Relaxed point defects in Ag2CdGeS4 (Pc)

Each is one defect in a periodic cell, named by the atoms that it adds and removes. Nearby atoms may have rearranged, and its site needn't be the most stable one. Unless it was free, the lattice is the bulk crystal's, which may come from another functional.

Ge in place of one S atom (Ag12Cd6Ge7S23, charge -2), loosely relaxed in r2SCAN+rVV10:
48
Lattice="-6.6121 6.8719 -0.0075 -6.6565 0 -7.9907 -6.5677 -6.8719 7.9757" pbc="T T T"
Cd -10.211 2.288 -6.097
Ag -13.577 4.879 -5.951
S -5.802 -0.78 -4.069
Ge -13.418 1.307 -4.085
Ge -6.687 1.3 -3.958
Ge -9.054 1.773 -3.919
Ag -9.897 5.628 -3.869
Ag -9.982 -0.624 -3.745
S -9.122 3.691 -2.507
S -5.682 2.223 -2.162
S -12.77 2.344 -2.218
Cd -13.306 -2.123 -2.103
Cd -6.714 -2.001 -2.068
Cd -6.769 4.523 -2.144
Ag -16.779 2.269 -2.027
S -9.254 -2.237 -1.817
Ag -10.523 1.391 -1.81
Ge -3.152 -1.376 -0.235
Ge -16.636 -1.168 -0.153
S -15.768 0.888 -0.181
Ag -13.169 1.009 -0.055
Ag -6.534 1.011 -0.094
S -5.649 5.603 -0.11
S -12.189 -1.329 0.038
S -5.516 -1.301 -0.02
Ag -13.335 -5.84 0.136
Ge -9.945 -1.272 0.062
S -2.594 0.864 0.092
S -9.134 0.796 0.161
S -15.94 -2.138 1.685
Cd -9.923 -4.797 1.912
S -9.213 -2.342 1.865
Cd -9.967 2.468 1.948
Ag -13.48 -2.306 2.027
Ag -6.707 -2.19 1.983
S -2.784 -1.976 2.042
S -12.4 -4.602 2.134
S -12.543 2.247 2.093
S -6.133 2.375 2.056
Ag -9.944 -1.06 3.924
S -12.463 -0.875 3.896
S -5.92 -0.758 3.895
Ge -13.236 1.199 3.94
S -8.844 -5.745 3.977
S -8.985 1.277 3.951
S -5.98 -4.601 5.807
S -9.187 -2.218 6.024
Ag -9.762 -4.702 6.081

Ge in place of one S atom (Ag12Cd6Ge7S23, charge -1, atomic moments summing to 0.6 μB), relaxed in r2SCAN+rVV10:
48
Lattice="-6.6121 6.8719 -0.0075 -6.6565 0 -7.9907 -6.5677 -6.8719 7.9757" pbc="T T T"
Cd -10.344 2.223 -6.112
Ag -13.58 4.892 -5.955
S -5.801 -0.806 -4.062
Ge -13.469 1.309 -4.066
Ag -10.02 -0.622 -3.851
Ge -6.594 1.287 -3.938
Ge -8.986 1.783 -3.921
Ag -9.903 5.652 -3.93
S -9.069 3.684 -2.632
S -12.814 2.347 -2.202
Cd -13.312 -2.144 -2.096
S -5.642 2.205 -2.128
Cd -6.711 4.513 -2.145
Cd -6.702 -1.993 -2.028
Ag -16.722 2.316 -1.978
S -9.266 -2.143 -1.901
Ag -10.569 1.474 -1.806
Ge -3.142 -1.35 -0.222
Ge -16.64 -1.22 -0.144
S -15.8 0.851 -0.131
Ag -6.55 1.002 -0.083
S -5.653 5.587 -0.093
S -12.192 -1.317 0.028
Ge -9.955 -1.253 0.032
S -5.501 -1.284 0.01
Ag -13.218 1.005 -0.024
Ag -13.278 -5.822 0.096
S -9.149 0.827 0.092
S -2.55 0.867 0.157
S -15.945 -2.243 1.688
S -9.201 -2.333 1.819
Cd -9.923 -4.785 1.947
Cd -9.993 2.437 1.945
Ag -13.48 -2.277 2.015
Ag -6.698 -2.185 2.007
S -2.78 -2.007 2.025
S -12.413 -4.587 2.149
S -12.56 2.251 2.104
S -6.193 2.38 2.073
Ag -9.942 -1.085 3.899
S -12.461 -0.882 3.891
S -5.93 -0.735 3.915
S -8.838 -5.745 4.007
Ge -13.225 1.195 3.957
S -9.026 1.268 3.966
S -5.942 -4.604 5.816
S -9.192 -2.228 6.015
Ag -9.71 -4.716 6.129

Ge in place of one Ag atom (Ag11Cd6Ge7S24, charge +3), loosely relaxed in r2SCAN+rVV10:
48
Lattice="-6.6121 6.8719 -0.0075 -6.6565 0 -7.9907 -6.5677 -6.8719 7.9757" pbc="T T T"
Cd -10.102 2.211 -6.27
Ag -13.418 4.684 -5.945
Ge -13.217 1.145 -4.156
Ag -9.943 -1.014 -3.958
S -5.92 -0.831 -4.031
Ag -9.948 5.766 -4.024
Ge -6.603 1.268 -3.947
S -9.035 1.399 -3.923
S -12.285 2.234 -2.202
Cd -13.424 -2.196 -2.122
S -5.94 2.278 -2.108
Cd -6.58 4.728 -2.104
Cd -6.691 -2.12 -2.014
Ag -16.798 2.125 -1.976
Ge -9.988 2.243 -2.047
S -9.215 -2.317 -1.92
S -9.313 4.424 -1.84
S -9.323 1.012 -0.233
S -12.26 -1.265 -0.077
Ge -10.069 -1.295 -0.148
S -2.515 0.698 -0.08
S -15.788 0.872 -0.053
Ag -6.717 1.031 -0.062
Ag -13.17 -5.807 -0.049
Ge -16.595 -1.213 -0.048
Ag -13.274 1.058 -0.047
S -5.6 5.598 0.03
S -5.676 -1.29 0.11
Ge -3.471 -1.288 0.098
S -15.867 -2.274 1.788
S -9.338 -2.095 1.788
Cd -10.02 -4.621 1.917
S -9.245 4.621 1.887
Ag -13.393 -2.2 1.98
S -5.953 2.268 2.038
S -12.611 -4.613 2.14
Ag -6.896 -2.302 2.098
S -12.568 2.239 2.093
Cd -10.049 2.227 2.081
S -5.8 -0.903 3.892
S -12.489 -0.832 3.868
Ge -13.321 1.225 3.941
S -8.938 -5.629 3.979
Ag -9.957 -0.954 4.033
S -8.756 1.31 4.054
S -5.969 -4.604 5.78
Ag -9.992 -4.701 6.077
S -9.276 -2.265 6.09

Ge in place of one Ag atom (Ag11Cd6Ge7S24, charge +1), loosely relaxed in r2SCAN+rVV10:
48
Lattice="-6.6121 6.8719 -0.0075 -6.6565 0 -7.9907 -6.5677 -6.8719 7.9757" pbc="T T T"
Cd -10.031 2.158 -6.054
Ag -13.484 4.734 -5.954
Ge -13.314 1.269 -4.089
Ag -9.948 -1.02 -3.961
S -5.882 -0.841 -4.031
S -8.893 1.303 -3.971
Ag -9.96 5.825 -3.954
Ge -6.671 1.225 -3.891
Cd -13.4 -2.065 -2.171
S -12.616 2.255 -2.213
Cd -6.73 -2.181 -2.054
Cd -6.742 4.653 -2.115
Ag -10.166 2.118 -1.958
Ag -16.736 2.158 -1.977
S -5.937 2.236 -2.042
S -9.259 -2.301 -1.885
S -9.263 4.537 -1.877
Ag -13.247 0.909 -0.152
Ge -13.147 -5.631 -0.065
Ge -9.997 -1.27 -0.054
S -9.192 0.801 -0.067
S -15.822 0.87 -0.058
S -12.227 -1.407 -0.029
S -5.562 -1.278 0.005
Ge -3.347 -1.323 -0.019
Ge -16.626 -1.187 -0.049
S -2.438 0.764 -0.008
S -5.692 5.766 -0.017
Ag -6.671 1 0.09
S -15.968 -2.232 1.801
S -9.261 -2.233 1.821
Cd -10.061 2.133 1.888
S -12.606 2.198 1.947
S -9.29 4.577 1.852
Cd -9.956 -4.657 1.954
Ag -13.497 -2.207 1.994
Ag -6.772 -2.241 2.024
S -5.902 2.333 2.092
S -12.488 -4.553 2.292
Ge -13.276 1.206 3.815
S -12.471 -0.863 3.889
S -5.829 -0.794 3.851
S -8.878 -5.609 4.004
Ag -9.92 -1.019 3.977
S -8.88 1.297 3.955
S -5.892 -4.503 5.565
Ag -9.999 -4.723 6.093
S -9.275 -2.263 6.118

Ge in place of one Ag atom (Ag11Cd6Ge7S24, charge +2, atomic moments summing to 0.7 μB), relaxed in r2SCAN+rVV10:
48
Lattice="-6.6121 6.8719 -0.0075 -6.6565 0 -7.9907 -6.5677 -6.8719 7.9757" pbc="T T T"
Cd -10.115 2.211 -6.177
Ag -13.44 4.686 -5.938
Ge -13.289 1.188 -4.127
Ag -9.964 -1.009 -3.957
S -5.904 -0.827 -4.042
Ge -6.632 1.262 -3.987
S -8.967 1.356 -3.964
Ag -9.947 5.805 -4.022
S -12.493 2.257 -2.236
Cd -13.395 -2.18 -2.119
S -5.958 2.28 -2.141
Cd -6.609 4.739 -2.095
Cd -6.732 -2.126 -2.046
Ag -16.784 2.129 -1.964
Ge -10.006 2.23 -1.997
S -9.25 -2.309 -1.899
S -9.242 4.571 -1.869
Ag -13.185 -5.817 -0.054
S -12.24 -1.273 -0.054
Ge -10.037 -1.299 -0.081
S -15.782 0.846 -0.059
S -9.217 0.869 -0.092
Ag -6.655 1.005 -0.064
Ag -13.259 1.052 -0.06
Ge -3.412 -1.254 0.048
Ge -16.593 -1.229 -0.045
S -2.531 0.776 -0.04
S -5.595 5.595 0.033
S -5.625 -1.316 0.055
S -15.873 -2.267 1.803
S -9.32 -2.191 1.819
Cd -10.016 -4.674 1.914
S -9.263 4.619 1.864
Ag -13.396 -2.207 1.987
Cd -10.054 2.205 2.002
S -5.975 2.27 2.049
S -12.581 -4.611 2.117
Ag -6.859 -2.256 2.076
S -12.578 2.252 2.08
S -5.829 -0.861 3.897
S -12.478 -0.83 3.868
Ge -13.3 1.232 3.933
S -8.914 -5.605 3.99
Ag -9.95 -0.987 4.02
S -8.837 1.298 4.012
S -5.961 -4.599 5.778
Ag -10.024 -4.699 6.066
S -9.254 -2.271 6.096

Ge in place of one Cd atom (Ag12Cd5Ge7S24, charge +2), relaxed in r2SCAN+rVV10:
48
Lattice="-6.6121 6.8719 -0.0075 -6.6565 0 -7.9907 -6.5677 -6.8719 7.9757" pbc="T T T"
Cd -10.121 2.165 -6.099
Ag -13.495 4.694 -5.91
Ag -9.93 -0.936 -4.031
S -5.857 -0.841 -4.046
Ge -13.331 1.224 -4.041
S -8.833 1.384 -4.038
Ag -9.93 5.891 -3.968
Ge -6.624 1.219 -3.946
Cd -13.346 -2.157 -2.154
S -12.577 2.247 -2.198
Cd -6.716 -2.185 -2.063
S -5.942 2.317 -2.145
S -9.281 -2.318 -1.958
Ag -16.763 2.142 -1.979
Cd -6.765 4.742 -2.05
Ag -10.086 2.087 -1.928
S -9.286 4.582 -1.889
Ge -10.056 -1.312 -0.153
S -2.541 0.843 -0.061
Ag -13.274 1.054 -0.077
Ag -13.219 -5.825 0.002
S -12.261 -1.299 -0.036
S -5.613 -1.275 0.011
Ge -16.639 -1.247 0.037
Ge -3.385 -1.237 -0.045
S -9.154 0.702 0.001
Ag -6.607 1.053 -0.012
S -15.881 0.982 0.125
S -5.616 5.595 0.052
S -9.336 -2.488 1.775
S -9.296 4.635 1.816
S -15.861 -2.25 1.858
Cd -9.96 2.184 1.903
Ge -9.967 -4.689 1.959
Ag -13.384 -2.287 1.978
Ag -6.814 -2.23 2.045
S -12.527 2.268 2.026
S -12.274 -4.64 2.115
S -5.984 2.292 2.118
S -8.975 -5.426 3.858
Ag -9.933 -1.125 3.911
S -12.52 -0.847 3.88
S -5.837 -0.833 3.876
Ge -13.211 1.252 3.85
S -8.917 1.196 3.994
S -6.014 -4.624 5.755
Ag -10.034 -4.642 6.051
S -9.224 -2.152 6.142

Ge in place of one Cd atom (Ag12Cd5Ge7S24, charge +1, atomic moments summing to 0.7 μB), relaxed in r2SCAN+rVV10:
48
Lattice="-6.6121 6.8719 -0.0075 -6.6565 0 -7.9907 -6.5677 -6.8719 7.9757" pbc="T T T"
Cd -10.094 2.164 -6.086
Ag -13.468 4.696 -5.93
S -5.885 -0.822 -4.054
Ag -9.959 -0.996 -4.02
Ge -13.324 1.236 -4.042
Ge -6.708 1.234 -3.999
S -8.926 1.33 -3.996
Ag -9.954 5.891 -3.991
S -12.603 2.271 -2.194
S -5.97 2.292 -2.182
Cd -13.332 -2.164 -2.114
Cd -6.731 -2.159 -2.073
Cd -6.753 4.721 -2.07
S -9.278 -2.29 -1.918
Ag -10.13 2.142 -1.918
Ag -16.713 2.154 -1.939
S -9.283 4.598 -1.898
Ge -10.012 -1.274 -0.086
S -2.566 0.845 -0.069
Ag -13.244 -5.845 -0.019
Ge -16.614 -1.257 -0.017
S -12.228 -1.291 -0.011
S -5.608 -1.282 0.011
Ge -3.382 -1.234 -0.047
S -9.154 0.773 -0.032
S -15.796 0.868 0.026
Ag -13.236 1.048 -0.048
Ag -6.603 1.051 -0.028
S -5.603 5.584 0.015
S -9.286 -2.38 1.788
S -15.888 -2.257 1.834
S -9.278 4.635 1.807
Ge -10.006 -4.713 1.936
Cd -9.968 2.187 1.905
Ag -13.413 -2.234 2.009
Ag -6.798 -2.231 2.048
S -12.518 -4.614 2.105
S -12.513 2.264 2.075
S -5.968 2.284 2.112
S -8.876 -5.508 3.893
Ag -9.897 -1.091 3.931
S -12.463 -0.849 3.899
S -5.85 -0.831 3.899
Ge -13.202 1.239 3.912
S -8.9 1.244 3.995
S -5.941 -4.615 5.794
Ag -10.056 -4.69 5.983
S -9.215 -2.236 6.114

Ag in place of one Cd atom (Ag25Cd11Ge12S48, charge -1), relaxed in r2SCAN+rVV10:
96
Lattice="-6.6565 6.8719 -7.9907 -6.6565 -6.8719 -7.9907 -13.1799 6.8719 7.9682" pbc="T T T"
S -12.543 -0.805 -12.059
Ge -13.367 1.274 -12.062
S -15.601 1.268 -11.986
S -12.643 2.273 -10.181
Cd -20.014 4.731 -10.075
Cd -13.374 4.706 -10.09
Ag -16.786 2.177 -9.955
Ag -10.148 2.158 -10.025
S -9.307 -2.261 -9.876
S -15.913 4.592 -9.873
S -9.311 4.594 -9.87
S -15.83 0.83 -8.052
S -9.222 0.842 -8.065
Ge -23.227 5.648 -8.059
S -12.253 -1.262 -8.004
Ge -10.027 -1.232 -8.035
Ag -13.287 1.055 -8.027
S -18.854 5.605 -8.004
Ge -16.635 5.627 -8.032
S -12.25 5.609 -8.004
Ge -10.023 5.635 -8.035
S -9.325 -2.243 -6.17
S -22.555 4.614 -6.181
S -15.931 4.615 -6.167
S -9.316 4.616 -6.17
Cd -10.035 -4.697 -6.079
Cd -16.671 2.167 -6.075
Cd -10.058 2.174 -6.094
Ag -13.449 -2.175 -5.963
Ag -20.08 4.706 -5.961
Ag -13.451 4.699 -5.964
Ag -6.827 4.708 -5.964
S -6.01 -4.565 -5.879
Ag -6.836 -2.178 -5.948
S -19.2 2.294 -5.895
S -12.593 2.285 -5.891
S -5.978 2.29 -5.878
S -12.5 -0.815 -4.061
S -5.882 -0.807 -4.057
S -12.503 6.048 -4.055
S -19.103 6.052 -4.068
S -22.134 8.193 -4.097
Ag -16.564 -1.02 -3.99
Ag -9.954 -1.029 -3.992
Ge -19.921 1.258 -4.049
S -15.53 1.298 -3.994
Ge -13.31 1.26 -4.039
S -8.92 1.286 -4.013
Ge -6.695 1.261 -4.037
Ag -16.566 5.837 -3.978
Ag -9.96 5.829 -3.995
Ag -23.162 5.907 -4.023
Ge -19.953 8.122 -4.045
S -15.518 8.145 -4.027
Ge -13.3 8.127 -4.045
S -19.212 2.279 -2.195
S -12.594 2.281 -2.185
S -5.99 2.293 -2.18
S -19.201 9.154 -2.197
S -12.602 9.154 -2.185
Cd -19.945 4.731 -2.095
Cd -13.364 4.722 -2.073
Cd -6.729 4.745 -2.107
Cd -19.953 11.589 -2.107
Ag -10.122 2.172 -1.969
Ag -3.507 2.192 -1.956
Ag -16.735 9.034 -1.987
Ag -16.738 2.163 -1.904
S -15.881 4.595 -1.874
S -9.261 4.589 -1.877
S -15.872 11.436 -1.907
S -15.762 0.81 -0.055
S -9.168 0.83 -0.063
S -2.549 0.831 -0.063
S -15.782 7.717 -0.083
Ag -13.254 1.046 -0.013
Ag -6.627 1.049 -0.025
Ag -19.821 1.052 -0.01
S -18.815 5.623 -0.02
Ge -16.58 5.629 -0.006
S -12.204 5.604 -0.003
Ge -9.985 5.628 -0.039
Ag -19.851 7.927 -0.043
Ag -13.247 7.916 -0.018
S -18.805 12.473 -0.041
Ag -16.705 2.161 1.833
S -15.912 4.585 1.812
S -9.271 4.617 1.823
Cd -10.027 2.171 1.908
Cd -16.617 9.05 1.886
Ag -13.453 4.685 2.023
S -12.534 2.287 2.103
S -5.922 2.285 2.101
Ag -16.509 5.823 3.949
S -12.453 6.057 3.906
S -15.488 8.153 3.972
